Relaxed crystal structures

Ca(BH4)2 (Fddd), relaxed in r2SCAN:
{"group": "Fddd", "origin": 2, "cell": {"a": 7.351, "b": 8.746, "c": 12.969}, "sites": [["Ca", "8a", 0.125, 0.125, 0.125], ["B", "16g", 0.125, 0.125, 0.3487], ["H", "32h", 0.0119, 0.3719, 0.205], ["H", "32h", 0.1108, 0.0126, 0.4031]]}

Ca(BH4)2 (P42/m), relaxed in r2SCAN:
{"group": "P4_2/m", "cell": {"a": 6.685, "c": 4.373}, "sites": [["Ca", "2c", 0, 0.5, 0], ["B", "4j", 0.2792, 0.1845, 0], ["H", "4j", 0.0982, 0.1734, 0], ["H", "4j", 0.3336, 0.0111, 0], ["H", "8k", 0.2733, 0.6599, 0.2742]]}

Ca(BH4)2 (I-42d), relaxed in r2SCAN:
{"group": "I-42d", "cell": {"a": 5.861, "c": 12.896}, "sites": [["Ca", "4a", 0, 0, 0], ["B", "8c", 0, 0, 0.2245], ["H", "16e", 0.1382, 0.8985, 0.1712], ["H", "16e", 0.1099, 0.1263, 0.2799]]}

Ca3(BH4)3As (P-43m), relaxed in r2SCAN:
{"group": "P-43m", "cell": {"a": 5.926}, "sites": [["As", "1a", 0, 0, 0], ["Ca", "3d", 0.5, 0, 0], ["B", "3c", 0, 0.5, 0.5], ["H", "12i", 0.3832, 0.3832, 0.1219]]}

Ca3H(BH4)2As (P21), relaxed in r2SCAN:
{"group": "P2_1", "cell": {"a": 8.219, "b": 7.8, "c": 5.915, "beta": 90.52}, "sites": [["As", "2a", 0.7713, 0, 0.508], ["Ca", "2a", 0.7585, 0.0068, 0.003], ["Ca", "2a", 0.9081, 0.343, 0.5025], ["Ca", "2a", 0.4687, 0.218, 0.5007], ["H", "2a", 0.658, 0.454, 0.5006], ["B", "2a", 0.9291, 0.3323, 0.9999], ["H", "2a", 0.8024, 0.3231, 0.8924], ["H", "2a", 0.0442, 0.3109, 0.8737], ["H", "2a", 0.9351, 0.4705, 0.0949], ["H", "2a", 0.9382, 0.2166, 0.1385], ["B", "2a", 0.4606, 0.2166, 0.9948], ["H", "2a", 0.5743, 0.2248, 0.1288], ["H", "2a", 0.3316, 0.2111, 0.095], ["H", "2a", 0.4718, 0.3445, 0.8773], ["H", "2a", 0.4708, 0.0879, 0.8794]]}

Ca3H(BH4)2As (C2), no spin, relaxed in r2SCAN:
{"group": "I2", "cell": {"a": 8.202, "b": 7.969, "c": 11.827, "beta": 90.99}, "sites": [["Ca", "2a", 0, 0.005, 0], ["Ca", "2b", 0, 0.0113, 0.5], ["As", "4c", 0.0143, 0.004, 0.2534], ["Ca", "4c", 0.1755, 0.3273, 0.247], ["Ca", "4c", 0.7275, 0.2323, 0.2482], ["H", "4c", 0.928, 0.4669, 0.2489], ["B", "4c", 0.2395, 0.2671, 0.0014], ["H", "4c", 0.1276, 0.2516, 0.9326], ["H", "4c", 0.3692, 0.2525, 0.9535], ["H", "4c", 0.2241, 0.4047, 0.0443], ["H", "4c", 0.2357, 0.1574, 0.0732], ["B", "4c", 0.2425, 0.2725, 0.5002], ["H", "4c", 0.1141, 0.2854, 0.4477], ["H", "4c", 0.3557, 0.2632, 0.4351], ["H", "4c", 0.2516, 0.3935, 0.563], ["H", "4c", 0.2456, 0.1446, 0.5566]]}

Ca3SbH(BH4)2 (P21), relaxed in r2SCAN:
{"group": "P2_1", "cell": {"a": 9.108, "b": 7.258, "c": 6.044, "beta": 92.11}, "sites": [["Sb", "2a", 0.7882, 0, 0.5154], ["Ca", "2a", 0.7549, 0.0425, 0.0121], ["Ca", "2a", 0.8765, 0.4318, 0.5088], ["Ca", "2a", 0.4857, 0.2428, 0.4902], ["H", "2a", 0.6376, 0.4828, 0.5022], ["B", "2a", 0.8841, 0.4199, 0.0124], ["H", "2a", 0.7807, 0.3786, 0.8863], ["H", "2a", 0.9879, 0.4654, 0.9009], ["H", "2a", 0.8464, 0.5477, 0.1282], ["H", "2a", 0.9221, 0.2867, 0.1249], ["B", "2a", 0.4812, 0.2591, 0.9805], ["H", "2a", 0.5824, 0.2738, 0.1193], ["H", "2a", 0.3652, 0.2363, 0.0716], ["H", "2a", 0.4813, 0.399, 0.8695], ["H", "2a", 0.5011, 0.125, 0.8637]]}

Ca3SbH(BH4)2 (P21), no spin, relaxed in r2SCAN:
{"group": "P2_1", "cell": {"a": 9.272, "b": 6.969, "c": 6.032, "beta": 92.57}, "sites": [["Sb", "2a", 0.7917, 0, 0.5156], ["Ca", "2a", 0.7588, 0.0548, 0.0111], ["Ca", "2a", 0.8731, 0.4761, 0.5045], ["Ca", "2a", 0.4908, 0.2517, 0.4654], ["H", "2a", 0.6371, 0.4956, 0.4925], ["B", "2a", 0.8813, 0.4536, 0.0063], ["H", "2a", 0.7808, 0.4124, 0.8762], ["H", "2a", 0.9876, 0.4891, 0.8999], ["H", "2a", 0.8473, 0.5925, 0.1152], ["H", "2a", 0.9106, 0.3168, 0.1277], ["B", "2a", 0.4917, 0.2814, 0.9656], ["H", "2a", 0.5917, 0.2997, 0.1046], ["H", "2a", 0.3791, 0.2527, 0.0583], ["H", "2a", 0.487, 0.4271, 0.855], ["H", "2a", 0.5131, 0.1429, 0.8481]]}

Ca3SbH(BH4)2 (P21), relaxed in PBEsol:
{"group": "P2_1", "cell": {"a": 9.226, "b": 6.64, "c": 6.005, "beta": 93.6}, "sites": [["Sb", "2a", 0.7926, 0, 0.51], ["Ca", "2a", 0.7649, 0.0717, 0.0029], ["Ca", "2a", 0.8704, 0.5015, 0.4917], ["Ca", "2a", 0.4908, 0.2452, 0.4166], ["H", "2a", 0.6347, 0.4955, 0.4792], ["B", "2a", 0.8808, 0.4823, 0.9948], ["H", "2a", 0.7783, 0.4339, 0.8626], ["H", "2a", 0.9877, 0.5146, 0.8859], ["H", "2a", 0.8472, 0.6331, 0.0992], ["H", "2a", 0.9119, 0.3421, 0.1255], ["B", "2a", 0.4992, 0.3175, 0.9462], ["H", "2a", 0.6004, 0.3322, 0.0919], ["H", "2a", 0.3849, 0.2748, 0.0322], ["H", "2a", 0.4904, 0.481, 0.8532], ["H", "2a", 0.5246, 0.1813, 0.815]]}

Ca3SbH(BH4)2 (Pmn21), no spin, relaxed in r2SCAN:
{"group": "Pmn2_1", "cell": {"a": 12.111, "b": 9.058, "c": 7.327}, "sites": [["Sb", "2a", 0, 0.7972, 0.0022], ["Sb", "2a", 0, 0.2231, 0.5], ["Ca", "2a", 0, 0.8867, 0.4253], ["Ca", "2a", 0, 0.1332, 0.9247], ["Ca", "2a", 0, 0.4936, 0.2433], ["Ca", "2a", 0, 0.5237, 0.7409], ["H", "2a", 0, 0.6477, 0.4833], ["H", "2a", 0, 0.373, 0.9803], ["Ca", "4b", 0.2508, 0.7554, 0.0416], ["B", "4b", 0.2543, 0.8846, 0.4156], ["H", "4b", 0.191, 0.7851, 0.3711], ["H", "4b", 0.199, 0.9893, 0.4683], ["H", "4b", 0.3129, 0.8389, 0.5385], ["H", "4b", 0.3089, 0.9245, 0.2838], ["B", "4b", 0.2435, 0.4806, 0.2574], ["H", "4b", 0.3122, 0.5798, 0.2687], ["H", "4b", 0.2895, 0.3618, 0.2366], ["H", "4b", 0.1887, 0.4846, 0.3964], ["H", "4b", 0.1848, 0.5008, 0.1243]]}

Ca3SbH(BH4)2 (P21), no spin, relaxed in r2SCAN:
{"group": "P2_1", "cell": {"a": 9.186, "b": 7.17, "c": 6.047, "beta": 88.27}, "sites": [["Sb", "2a", 0.7878, 0, 0.4833], ["Ca", "2a", 0.7544, 0.0425, -0.0133], ["Ca", "2a", 0.8769, 0.4415, 0.4873], ["Ca", "2a", 0.4866, 0.2432, 0.4891], ["H", "2a", 0.6387, 0.4832, 0.504], ["B", "2a", 0.8902, 0.4272, -0.0164], ["H", "2a", 0.7846, 0.3998, 0.1074], ["H", "2a", 0.9969, 0.4538, 0.0965], ["H", "2a", 0.8661, 0.5631, 0.8692], ["H", "2a", 0.9149, 0.2898, 0.868], ["B", "2a", 0.4771, 0.2521, 0.9737], ["H", "2a", 0.5753, 0.2579, 0.1063], ["H", "2a", 0.3608, 0.238, 0.0746], ["H", "2a", 0.4859, 0.3942, 0.8642], ["H", "2a", 0.4919, 0.1146, 0.8564]]}

Ca3SbH(BH4)2 (P21), relaxed in r2SCAN:
{"group": "P2_1", "cell": {"a": 9.185, "b": 7.172, "c": 6.046, "beta": 88.26}, "sites": [["Sb", "2a", 0.7877, 0, 0.4835], ["Ca", "2a", 0.7545, 0.0424, 0.987], ["Ca", "2a", 0.8769, 0.4413, 0.4874], ["Ca", "2a", 0.4866, 0.2433, 0.4892], ["H", "2a", 0.6387, 0.4832, 0.5041], ["B", "2a", 0.8902, 0.4271, 0.9836], ["H", "2a", 0.7846, 0.3996, 0.1075], ["H", "2a", 0.9969, 0.4536, 0.0965], ["H", "2a", 0.8661, 0.5629, 0.8693], ["H", "2a", 0.9149, 0.2897, 0.868], ["B", "2a", 0.4771, 0.2521, 0.9739], ["H", "2a", 0.5754, 0.258, 0.1064], ["H", "2a", 0.3608, 0.2379, 0.0748], ["H", "2a", 0.4859, 0.3942, 0.8644], ["H", "2a", 0.492, 0.1146, 0.8565]]}
